Relaxed crystal structures

Eu2Co4GeP3 (P4mm), relaxed in r2SCAN:
{"group": "P4mm", "cell": {"a": 3.904, "c": 10.062}, "sites": [["Eu", "1a", 0, 0, 0], ["Eu", "1b", 0.5, 0.5, 0.491], ["Co", "2c", 0.5, 0, 0.2485], ["Co", "2c", 0.5, 0, 0.7544], ["Ge", "1a", 0, 0, 0.6284], ["P", "1a", 0, 0, 0.3593], ["P", "1b", 0.5, 0.5, 0.1445], ["P", "1b", 0.5, 0.5, 0.8502]]}

Mn4Co8Ge3P (Pm-3m), relaxed in r2SCAN:
{"group": "Pm-3m", "cell": {"a": 5.658}, "sites": [["Co", "8g", 0.2442, 0.2442, 0.2442], ["Mn", "1b", 0.5, 0.5, 0.5], ["Mn", "3d", 0.5, 0, 0], ["Ge", "3c", 0, 0.5, 0.5], ["P", "1a", 0, 0, 0]]}

Mn2Co4GeP (P4/mmm), relaxed in r2SCAN:
{"group": "P4/mmm", "cell": {"a": 3.975, "c": 5.653}, "sites": [["Co", "4i", 0, 0.5, 0.2399], ["Mn", "1c", 0.5, 0.5, 0], ["Mn", "1b", 0, 0, 0.5], ["Ge", "1d", 0.5, 0.5, 0.5], ["P", "1a", 0, 0, 0]]}

Mn3GeP4 (Cm), relaxed in r2SCAN:
{"group": "Cm", "cell": {"a": 7.854, "b": 7.566, "c": 6.587, "beta": 123.95}, "sites": [["Mn", "2a", 0, 0, 0], ["Mn", "4b", 0.0077, 0.2458, 0.508], ["Ge", "2a", 0.5154, 0, 0.0168], ["P", "2a", 0.155, 0, 0.7786], ["P", "2a", 0.632, 0, 0.7614], ["P", "4b", 0.1406, 0.2502, 0.2608]]}

Mn3Co6Ge2P (P-3m1), relaxed in r2SCAN:
{"group": "P-3m1", "cell": {"a": 3.997, "c": 9.778}, "sites": [["P", "1a", 0, 0, 0], ["Mn", "1b", 0, 0, 0.5], ["Co", "2c", 0, 0, 0.2411], ["Co", "2d", "1/3", "2/3", 0.0773], ["Ge", "2d", "1/3", "2/3", 0.3323], ["Co", "2d", "1/3", "2/3", 0.5843], ["Mn", "2d", "1/3", "2/3", 0.8332]]}

Mn2Co4GeP (I41/amd), relaxed in r2SCAN:
{"group": "I4_1/amd", "origin": 1, "cell": {"a": 5.638, "c": 11.238}, "sites": [["P", "4a", 0, 0, 0], ["Ge", "4b", 0, 0, 0.5], ["Mn", "8e", 0, 0, 0.2553], ["Co", "16f", 0.2364, 0.25, 0.125]]}

Mn3Co6Ge2P (Immm), relaxed in r2SCAN:
{"group": "Immm", "cell": {"a": 3.994, "b": 11.959, "c": 5.662}, "sites": [["P", "2a", 0, 0, 0], ["Ge", "4g", 0, 0.3346, 0], ["Mn", "2c", 0.5, 0.5, 0], ["Mn", "4h", 0, 0.329, 0.5], ["Co", "4j", 0.5, 0, 0.2369], ["Co", "8l", 0, 0.1619, 0.2428]]}

Mn3Co6Ge2P (Cmcm), relaxed in r2SCAN:
{"group": "Cmcm", "cell": {"a": 5.609, "b": 8.241, "c": 11.915}, "sites": [["P", "4c", 0, 0.3415, 0.25], ["Mn", "4c", 0, 0.88, 0.25], ["Co", "8g", 0.2524, 0.127, 0.25], ["Ge", "8f", 0, 0.3541, 0.5831], ["Mn", "8f", 0, 0.8748, 0.5798], ["Co", "16h", 0.265, 0.1161, 0.5894]]}

Mn4Co8Ge3P (I4/mmm), relaxed in r2SCAN:
{"group": "I4/mmm", "cell": {"a": 5.656, "c": 11.321}, "sites": [["P", "2a", 0, 0, 0], ["Ge", "2b", 0, 0, 0.5], ["Ge", "4d", 0, 0.5, 0.25], ["Mn", "4c", 0, 0.5, 0], ["Mn", "4e", 0, 0, 0.2555], ["Co", "16m", 0.2425, 0.2425, 0.1222]]}
